Relaxed surfaces of Cr2Te3 (P-31c)

Miller indices refer to the conventional cell with roughly a = 6.9 Å, c = 12.4 Å. A slab's termination, or an adsorbate's site, needn't be the most stable one. Unless it was free, the lattice is the bulk crystal's, which may come from another functional.

A (0001) slab (16 Cr and 24 Te atoms, net moment 48.9 μB), relaxed in r2SCAN:
40
Lattice="6.8981 0 0 0 11.9479 0 0 0 26.7785" pbc="T T F"
Cr 3.486 9.953 7.465
Te 1.17 9.993 8.74
Te 4.631 0.004 8.752
Te 1.084 2.012 8.771
Te 4.599 4.023 8.787
Te 1.17 5.909 8.776
Te 4.583 7.928 8.754
Cr 3.398 2.02 10.188
Cr 0.05 7.936 10.19
Cr 0.038 0.029 10.308
Cr 6.875 3.986 10.302
Cr 3.413 5.948 10.319
Cr 3.467 9.953 10.435
Te 2.299 0.02 11.833
Te 5.719 1.989 11.791
Te 2.294 3.961 11.806
Te 5.754 6.011 11.79
Te 2.278 7.945 11.83
Te 5.8 9.947 11.813
Cr 3.461 1.994 13.381
Cr 6.886 7.968 13.398
Te 1.171 1.971 14.948
Te 1.15 5.993 14.946
Te 4.593 0.037 14.989
Te 4.548 3.973 14.965
Te 4.629 7.963 14.988
Te 1.155 9.934 14.973
Cr 6.88 3.979 16.343
Cr 3.411 6.003 16.47
Cr 3.472 9.959 16.476
Cr 0.036 11.922 16.46
Cr 3.399 1.962 16.588
Cr 0.051 7.994 16.59
Te 5.764 1.954 18.025
Te 2.279 4.019 18.038
Te 5.716 5.978 18.027
Te 2.365 7.986 18.007
Te 5.748 9.997 17.991
Te 2.279 11.883 18.002
Cr 6.861 3.979 19.313

A (0001) slab (8 Cr and 12 Te atoms, net moment 24.6 μB), relaxed in r2SCAN with the first 10 atoms held:
20
Lattice="6.8981 0 0 -3.4491 5.974 0 0 0 25.1628" pbc="T T F"
Cr 3.449 1.991 10.157
Cr 0 0 10.265
Cr 0 3.983 10.372
Te 2.296 0.047 11.774
Te 5.709 1.965 11.774
Te 2.342 3.962 11.774
Cr 3.449 1.991 13.389
Te 4.602 0.047 15.005
Te 1.189 1.965 15.005
Te 4.556 3.962 15.005
Cr 0 3.983 7.405
Te 1.125 1.968 8.686
Te -2.307 4.015 8.686
Te 1.182 5.964 8.686
Cr 0 0 16.499
Cr 0 3.983 16.464
Cr 3.449 1.991 16.638
Te -1.093 2.001 18.005
Te 2.263 4.027 18.005
Te -1.17 5.92 18.005

A (2-1-12) slab (32 Cr and 48 Te atoms, net moment 96.5 μB), relaxed in r2SCAN:
80
Lattice="11.9479 0 0 0 14.2757 0 0 0 26.3587" pbc="T T F"
Te 3.991 14.093 7.868
Te 1.956 7.191 8.243
Te 11.858 0.048 8.315
Te 6.062 7.23 8.325
Te 9.809 7.216 8.296
Te 8.094 14.252 8.304
Te 1.915 3.67 8.694
Te 5.913 3.557 8.831
Cr 7.948 5.375 8.833
Cr 3.96 5.565 8.838
Cr 10.036 12.433 8.838
Cr 5.977 12.54 8.829
Cr 1.956 12.561 8.828
Te 9.975 3.56 8.929
Cr 11.892 5.585 8.878
Te 0.069 10.615 8.922
Te 3.968 10.686 8.864
Te 7.96 10.658 8.931
Cr 3.842 1.998 9.274
Cr 9.956 1.003 10.119
Cr 7.944 8.173 10.153
Te 5.971 12.845 11.442
Cr 1.953 3.766 11.498
Te 0.007 5.732 11.497
Te 3.965 5.687 11.472
Te 7.944 5.713 11.485
Te 1.989 12.786 11.451
Te 9.98 12.835 11.468
Cr 5.995 3.822 11.649
Cr 4.007 10.873 11.58
Cr 11.926 10.923 11.649
Cr 9.95 3.89 11.734
Cr 7.972 11.016 11.73
Te 7.985 1.947 11.887
Te 11.899 1.943 11.929
Te 6.013 9.072 11.944
Te 9.936 9.069 11.903
Te 3.994 1.905 11.961
Te 1.978 9.055 11.967
Cr 1.995 6.589 13.201
Cr 3.979 13.629 13.157
Te 1.98 4.038 14.398
Te 6.023 4 14.43
Te 11.909 11.147 14.414
Te 3.996 11.163 14.392
Te 9.937 3.996 14.472
Te 7.986 11.149 14.456
Cr 7.972 2.053 14.625
Cr 9.95 9.202 14.629
Cr 11.927 2.121 14.71
Cr 5.996 9.295 14.71
Cr 1.967 9.346 14.779
Te 5.966 0.211 14.862
Te 9.977 0.23 14.874
Te 2.009 0.255 14.887
Cr 4.021 2.177 14.861
Te 0.003 7.373 14.917
Te 3.985 7.432 14.908
Te 7.942 7.384 14.891
Cr 7.966 4.94 16.24
Cr 9.978 12.045 16.205
Cr 2.132 3.945 17.085
Te 7.947 2.382 17.429
Te 5.905 9.603 17.437
Te 9.962 9.561 17.428
Cr 2.014 0.378 17.521
Cr 6.03 0.358 17.481
Cr 9.974 0.567 17.525
Te 0.061 2.386 17.528
Cr 4.018 7.657 17.531
Cr 11.945 7.678 17.53
Cr 7.886 7.785 17.52
Te 2.006 9.533 17.494
Te 4.059 2.273 17.665
Te 6.063 5.895 18.044
Te 11.86 12.988 18.033
Te 9.828 5.966 18.055
Te 4.018 13.027 18.116
Te 8.113 13.003 18.062
Te 1.983 6.125 18.491

A (2-1-11) slab (32 Cr and 48 Te atoms, net moment 96.6 μB), relaxed in r2SCAN with the first 28 atoms held:
80
Lattice="11.9479 0 0 5.974 12.9656 0 0 0 27.4926" pbc="T T F"
Cr 7.965 10.317 11.325
Te 13.913 8.442 12.041
Te 6.021 8.452 12.006
Te 9.936 8.464 11.962
Cr 9.957 0.26 12.127
Te 7.939 5.042 12.214
Te 11.995 5.033 12.248
Te 3.962 5.021 12.292
Cr 1.991 3.168 12.93
Cr 5.974 3.272 12.958
Cr 9.957 3.375 12.987
Te 7.986 1.522 13.624
Te 4.009 1.501 13.703
Te 11.901 1.51 13.668
Cr 13.939 6.284 13.79
Te 11.901 11.057 13.911
Te 15.957 11.066 13.876
Te 7.986 11.045 13.955
Cr 9.957 9.192 14.592
Cr 5.974 9.296 14.621
Cr 13.939 9.4 14.649
Te 3.962 7.546 15.287
Te 11.995 7.534 15.331
Te 7.939 7.525 15.365
Te 1.965 4.125 15.539
Cr 9.957 12.308 15.452
Te 6.021 4.115 15.573
Te 9.936 4.103 15.617
Te 15.965 12.725 7.169
Te 8.15 12.796 7.223
Te 11.834 12.816 7.267
Cr 6.041 11.333 8.15
Cr 13.964 11.293 8.132
Cr 9.98 11.089 8.175
Te 13.92 5.51 8.424
Te 16.016 9.427 8.496
Te 12.016 9.328 8.581
Te 7.943 9.363 8.68
Te 6.087 5.836 8.847
Cr 3.984 1.047 8.919
Te 9.862 5.785 8.877
Cr 14.078 7.922 9.395
Cr 7.948 4.093 9.698
Cr 11.932 4.211 9.718
Cr 4.003 4.304 9.745
Te 2.015 2.41 10.244
Te 5.915 2.407 10.29
Te 9.973 2.377 10.32
Cr 7.963 7.164 10.435
Te 9.979 11.995 10.71
Te 13.946 12.003 10.673
Te 5.98 12.057 10.676
Cr 15.977 10.155 11.207
Cr 11.929 10.208 11.264
Cr 7.95 2.286 16.245
Cr 11.949 2.399 16.308
Cr 4.004 2.435 16.35
Te 9.977 0.608 16.849
Te 5.968 0.527 16.907
Te 1.99 0.574 16.884
Cr 7.96 5.415 17.143
Te 5.882 10.154 17.31
Te 9.987 10.172 17.26
Te 13.965 10.134 17.36
Cr 3.965 8.214 17.818
Cr 11.965 8.294 17.853
Cr 7.936 8.48 17.878
Te 6.074 6.727 18.716
Te 9.853 6.786 18.696
Cr 15.899 11.59 18.652
Te 13.919 6.822 18.834
Te 3.957 3.209 18.947
Te 7.939 3.245 18.879
Te 12.041 3.306 18.892
Cr 1.951 1.362 19.373
Cr 5.948 1.381 19.383
Cr 10.045 1.568 19.35
Te 17.795 12.763 20.284
Te 14.085 12.855 20.283
Te 3.963 0.075 20.497

A (11-20) slab (24 Cr and 36 Te atoms, net moment 72.1 μB), relaxed in r2SCAN:
60
Lattice="11.9479 0 0 0 12.4985 0 0 0 23.5558" pbc="T T F"
Te 2.11 1.414 7.223
Te 5.808 1.479 7.194
Te 9.98 1.489 7.186
Te 1.968 7.739 7.186
Te 6.14 7.728 7.194
Te 9.838 7.664 7.223
Cr 11.927 0.204 8.432
Cr 7.97 0.31 8.428
Cr 0.02 6.453 8.432
Cr 3.978 6.56 8.428
Cr 3.957 3.02 8.515
Cr 7.963 6.218 8.487
Cr 7.991 9.27 8.515
Cr 3.985 12.467 8.487
Te 2.03 4.802 9.316
Te 9.918 11.051 9.316
Te 5.88 4.763 9.408
Te 6.068 11.012 9.408
Te 10.015 4.717 9.468
Te 1.933 10.966 9.468
Te 3.972 1.499 10.736
Te 0.02 1.583 10.687
Te 7.957 1.593 10.717
Te 7.976 7.748 10.736
Te 3.991 7.842 10.717
Te 11.928 7.832 10.687
Cr 1.967 6.202 11.709
Cr 9.981 12.451 11.709
Cr 1.967 0.047 11.847
Cr 5.974 0 11.778
Cr 9.979 3.125 11.778
Cr 5.974 6.249 11.778
Cr 9.981 6.296 11.847
Cr 1.969 9.374 11.778
Te 7.957 4.656 12.839
Te 3.972 4.751 12.82
Te 3.991 10.906 12.839
Te 7.976 11 12.82
Te 0.02 4.666 12.869
Te 11.928 10.915 12.869
Te 5.88 1.486 14.148
Te 10.015 1.532 14.087
Te 6.068 7.736 14.148
Te 1.933 7.781 14.087
Te 2.03 1.447 14.24
Te 9.918 7.697 14.24
Cr 3.957 3.229 15.041
Cr 7.991 9.478 15.041
Cr 7.963 0.031 15.069
Cr 7.97 5.939 15.128
Cr 11.927 6.045 15.124
Cr 3.985 6.281 15.069
Cr 3.978 12.188 15.128
Cr 0.02 12.294 15.124
Te 2.11 4.835 16.332
Te 9.838 11.084 16.332
Te 5.808 4.771 16.362
Te 9.98 4.76 16.37
Te 1.968 11.009 16.37
Te 6.14 11.02 16.362
